Relaxed surfaces of Zn3P2 (P42/nmc)

Miller indices refer to the conventional cell with roughly a = 8.1 Å, c = 11.4 Å. A slab's termination, or an adsorbate's site, needn't be the most stable one. Unless it was free, the lattice is the bulk crystal's, which may come from another functional.

A (101) slab (32 P and 48 Zn atoms), relaxed in r2SCAN:
80
Lattice="8.0305 0 0 0 13.8905 0 0 0 25.7342" pbc="T T F"
Zn 0 2.221 7.298
Zn 1.936 12.667 7.54
Zn 6.095 12.667 7.54
Zn 4.015 9.169 7.637
Zn 1.964 5.863 7.693
Zn 6.066 5.863 7.693
Zn 0 9.301 7.698
P 0 13.873 7.679
P 4.015 6.861 7.83
P 4.015 13.848 7.823
P 1.913 3.475 7.864
P 6.118 3.475 7.864
P 0 6.988 7.895
P 2.058 10.388 7.855
P 5.972 10.388 7.855
Zn 4.015 4.233 8.843
Zn 2.554 1.485 8.989
Zn 5.477 1.485 8.989
Zn 4.015 11.854 9.112
Zn 0 4.168 9.153
Zn 4.015 7.251 10.147
Zn 0 13.722 10.063
Zn 0 7.286 10.237
Zn 1.737 10.252 10.217
Zn 6.294 10.252 10.217
P 0 11.611 11.103
P 1.956 1.091 11.231
P 6.075 1.091 11.231
P 4.015 4.57 11.182
P 2.051 8.082 11.228
P 5.98 8.082 11.228
P 0 4.681 11.401
P 4.015 11.475 11.362
Zn 0 2.344 11.781
Zn 4.015 2.277 11.778
Zn 2.066 5.64 11.845
Zn 5.964 5.64 11.845
Zn 2.232 12.792 12.127
Zn 5.799 12.792 12.127
Zn 4.015 9.355 12.297
Zn 0 11.443 13.437
Zn 1.783 8.006 13.607
Zn 6.247 8.006 13.607
Zn 1.949 1.268 13.889
Zn 6.081 1.268 13.889
Zn 0 4.631 13.956
Zn 4.015 4.564 13.953
P 4.015 2.226 14.333
P 0 9.323 14.372
P 2.06 5.817 14.503
P 5.971 5.817 14.503
P 1.964 12.716 14.506
P 6.066 12.716 14.506
P 0 2.337 14.552
P 4.015 9.188 14.631
Zn 2.278 10.546 15.517
Zn 5.752 10.546 15.517
Zn 4.015 13.512 15.497
Zn 0 13.547 15.587
Zn 4.015 7.076 15.671
Zn 4.015 2.74 16.582
Zn 0 8.944 16.622
Zn 1.461 5.422 16.745
Zn 6.569 5.422 16.745
Zn 0 2.674 16.892
P 4.015 13.81 17.839
P 0 0.047 17.904
P 2.102 3.433 17.87
P 5.928 3.433 17.87
P 0 6.95 17.911
P 1.957 10.411 17.88
P 6.074 10.411 17.88
Zn 2.051 1.045 18.041
Zn 5.979 1.045 18.041
Zn 4.015 11.497 18.036
P 4.015 6.925 18.055
Zn 0 11.63 18.097
Zn 2.079 8.131 18.194
Zn 5.951 8.131 18.194
Zn 4.015 4.686 18.437

A (101) slab (32 P and 48 Zn atoms), relaxed in r2SCAN with the first 38 atoms held:
80
Lattice="8.0305 0 0 0 13.8905 0 0 0 25.7093" pbc="T T F"
Zn 1.74 7.988 10.33
Zn 6.291 7.988 10.33
Zn 1.985 1.343 10.543
Zn 6.045 1.343 10.543
Zn 4.015 4.55 10.683
Zn 0 4.62 10.737
P 0 2.319 11.235
P 4.015 2.255 11.189
P 2.038 5.783 11.192
P 5.993 5.783 11.192
P 0 9.277 11.244
P 4.015 9.264 11.235
P 1.978 12.728 11.192
P 6.053 12.728 11.192
Zn 4.015 13.543 12.138
Zn 4.015 7.14 12.163
Zn 2.278 10.561 12.154
Zn 5.752 10.561 12.154
Zn 0 13.617 12.187
Zn 4.015 2.538 13.522
Zn 0 9.016 13.546
Zn 0 2.612 13.571
Zn 1.737 5.594 13.555
Zn 6.294 5.594 13.555
P 0 0.01 14.52
P 2.038 3.427 14.517
P 5.993 3.427 14.517
P 0 6.891 14.474
P 4.015 6.878 14.465
P 1.978 10.372 14.517
P 6.053 10.372 14.517
P 4.015 13.836 14.474
Zn 4.015 11.535 14.972
Zn 0 11.606 15.026
Zn 2.03 0.922 15.166
Zn 6.001 0.922 15.166
Zn 2.275 8.168 15.379
Zn 5.755 8.168 15.379
Zn 0 13.816 7.397
Zn 4.015 6.89 7.545
Zn 1.913 10.34 7.512
Zn 6.118 10.34 7.512
Zn 4.015 2.211 7.635
P 4.015 11.509 7.636
Zn 0 6.99 7.701
P 0 4.629 7.841
P 4.015 4.558 7.817
P 0 11.556 7.755
P 2.043 8.072 7.905
P 5.988 8.072 7.905
P 1.981 1.11 7.986
P 6.05 1.11 7.986
Zn 0 2.374 8.525
Zn 2.023 4.941 8.878
Zn 6.007 4.941 8.878
Zn 2.54 12.918 8.917
Zn 5.49 12.918 8.917
Zn 4.015 9.563 8.987
Zn 0 11.397 10.155
Zn 4.015 4.759 15.554
Zn 0 6.592 16.722
Zn 1.475 3.237 16.792
Zn 6.556 3.237 16.792
Zn 1.992 11.214 16.831
Zn 6.039 11.214 16.831
Zn 4.015 13.781 17.184
P 2.034 1.155 17.723
P 5.996 1.155 17.723
P 1.972 8.083 17.804
P 6.058 8.083 17.804
P 4.015 11.527 17.869
P 0 11.598 17.892
P 4.015 4.6 17.955
Zn 4.015 9.166 18.008
Zn 0 0.053 18.074
P 0 4.646 18.073
Zn 2.102 5.816 18.197
Zn 5.928 5.816 18.197
Zn 0 9.266 18.165
Zn 4.015 2.339 18.313

A (100) slab (32 P and 48 Zn atoms), relaxed in r2SCAN:
80
Lattice="8.0305 0 0 0 11.3339 0 0 0 30.0611" pbc="T T F"
P 2.141 11.293 6.882
P 5.89 11.293 6.882
Zn 4.015 1.392 7.038
Zn 0 10.407 7.225
Zn 4.015 10.074 7.593
P 4.015 2.988 8.707
P 0 8.609 8.798
Zn 1.542 0.982 8.871
Zn 6.489 0.982 8.871
P 0 2.895 8.971
P 4.015 8.366 9.125
Zn 2.07 4.007 9.321
Zn 5.96 4.007 9.321
Zn 1.91 7.555 9.4
Zn 6.12 7.555 9.4
Zn 0 10.133 10.602
Zn 4.015 10.115 10.694
Zn 4.015 1.751 10.755
P 1.977 5.649 10.976
P 6.053 5.649 10.976
P 2.033 0.087 11.055
P 5.998 0.087 11.055
Zn 0 3.741 11.152
Zn 4.015 6.857 11.338
Zn 0 6.788 11.492
P 4.015 2.848 12.838
P 0 8.597 12.949
Zn 2.05 9.684 12.862
Zn 5.98 9.684 12.862
Zn 1.746 1.281 13.077
Zn 6.285 1.281 13.077
Zn 2.302 4.447 13.072
Zn 5.729 4.447 13.072
P 4.015 8.47 13.065
P 0 2.845 13.249
Zn 4.015 1.603 14.83
Zn 0 7.064 14.777
Zn 4.015 6.947 14.878
P 1.957 5.721 15.025
P 6.073 5.721 15.025
P 2.058 11.28 15.036
P 5.973 11.28 15.036
Zn 0 4.064 15.231
Zn 0 10.054 15.183
Zn 4.015 9.937 15.284
P 4.015 2.822 16.812
Zn 1.714 1.22 16.989
Zn 6.317 1.22 16.989
Zn 2.27 4.386 16.984
Zn 5.761 4.386 16.984
P 0 8.531 16.996
P 4.015 8.404 17.113
P 0 2.818 17.223
Zn 1.965 7.316 17.199
Zn 6.065 7.316 17.199
Zn 4.015 10.213 18.569
Zn 0 10.144 18.723
Zn 4.015 1.926 18.91
P 1.983 5.58 19.007
P 6.048 5.58 19.007
P 2.038 0.018 19.085
P 5.993 0.018 19.085
Zn 0 3.916 19.307
Zn 0 6.885 19.367
Zn 4.015 6.867 19.459
Zn 1.945 1.66 20.741
Zn 6.085 1.66 20.741
Zn 2.105 9.446 20.661
Zn 5.925 9.446 20.661
P 0 8.635 20.936
P 4.015 2.772 21.09
Zn 2.473 4.685 21.19
Zn 5.557 4.685 21.19
P 4.015 8.391 21.263
P 0 2.679 21.354
Zn 0 6.927 22.468
Zn 4.015 6.594 22.836
Zn 0 4.275 23.023
P 1.874 5.708 23.179
P 6.156 5.708 23.179

A (201) slab (48 P and 72 Zn atoms), relaxed in r2SCAN with the first 52 atoms held:
120
Lattice="8.0305 0 0 0 24.0482 0 0 0 27.5507" pbc="T T F"
Zn 4.015 8.896 11.515
Zn 1.985 14.916 11.494
Zn 6.045 14.916 11.494
Zn 4.015 20.935 11.473
P 0 4.035 11.899
P 4.015 3.96 11.872
P 0 16.044 11.894
P 4.015 15.969 11.867
Zn 2.03 5.088 12.272
Zn 6.001 5.088 12.272
Zn 0 11.108 12.251
Zn 0 23.117 12.293
P 1.978 12.683 12.801
P 6.053 12.683 12.801
P 1.978 0.639 12.857
P 6.053 0.639 12.857
Zn 4.015 1.882 12.979
Zn 0 1.964 13.011
Zn 1.737 19.827 13.234
Zn 6.294 19.827 13.234
Zn 1.74 7.887 13.263
Zn 6.291 7.887 13.263
Zn 4.015 13.725 13.489
Zn 0 13.809 13.516
P 0 9.376 13.791
P 4.015 9.361 13.786
P 0 21.326 13.765
P 4.015 21.311 13.76
Zn 4.015 16.878 14.035
Zn 0 16.963 14.062
Zn 2.278 10.86 14.317
Zn 5.752 10.86 14.317
Zn 2.275 22.801 14.287
Zn 5.755 22.801 14.287
Zn 4.015 4.675 14.54
Zn 0 4.758 14.572
P 2.038 6 14.693
P 5.993 6 14.693
P 2.038 18.004 14.75
P 5.993 18.004 14.75
Zn 1.985 1.551 15.279
Zn 6.045 1.551 15.279
Zn 4.015 7.57 15.258
Zn 4.015 19.58 15.3
P 4.015 2.604 15.652
P 0 2.679 15.678
P 4.015 14.643 15.657
P 0 14.718 15.684
Zn 0 21.791 16.036
Zn 0 9.752 16.078
Zn 2.03 15.771 16.057
Zn 6.001 15.771 16.057
Zn 0 7.65 7.131
P 2.134 8.627 7.066
P 5.897 8.627 7.066
Zn 4.015 7.235 7.313
Zn 4.015 9.868 7.776
P 0 5.417 7.974
Zn 1.913 4.197 8.147
Zn 6.117 4.197 8.147
P 4.015 5.1 8.153
Zn 0 0.581 8.862
P 1.937 1.909 8.864
P 6.094 1.909 8.864
Zn 1.531 8.924 9.291
Zn 6.5 8.924 9.291
Zn 4.015 3.009 9.667
P 4.015 22.635 9.768
Zn 0 2.994 9.853
P 4.015 10.728 9.922
P 0 10.812 9.879
P 0 22.637 9.944
Zn 1.93 21.444 9.986
Zn 6.101 21.444 9.986
Zn 0 6.218 10.198
Zn 4.015 6.219 10.221
Zn 2.559 0.383 10.563
Zn 5.472 0.383 10.563
Zn 2.077 11.615 10.691
Zn 5.953 11.615 10.691
P 2.04 19.306 10.898
P 5.99 19.306 10.898
P 2.032 7.32 10.999
P 5.998 7.32 10.999
Zn 4.015 18.104 11
Zn 0 18.209 11.017
Zn 4.015 12.478 16.534
Zn 0 12.583 16.551
P 1.983 23.367 16.552
P 6.048 23.367 16.552
P 1.975 11.382 16.652
P 6.055 11.382 16.652
Zn 1.938 19.072 16.86
Zn 6.093 19.072 16.86
Zn 1.457 6.256 16.988
Zn 6.574 6.256 16.988
Zn 0 0.42 17.33
Zn 4.015 0.421 17.353
P 4.015 8.05 17.606
Zn 2.086 9.243 17.565
Zn 5.945 9.243 17.565
P 0 19.959 17.629
Zn 4.015 3.645 17.698
P 4.015 19.875 17.672
P 0 8.052 17.783
Zn 0 3.63 17.884
Zn 2.485 21.763 18.26
Zn 5.546 21.763 18.26
P 2.078 4.73 18.687
P 5.952 4.73 18.687
Zn 4.015 6.058 18.689
P 0 1.539 19.397
Zn 2.102 2.442 19.404
Zn 5.929 2.442 19.404
P 4.015 1.222 19.577
Zn 0 20.82 19.775
Zn 0 23.453 20.238
Zn 4.015 23.038 20.42
P 1.882 22.061 20.485
P 6.149 22.061 20.485
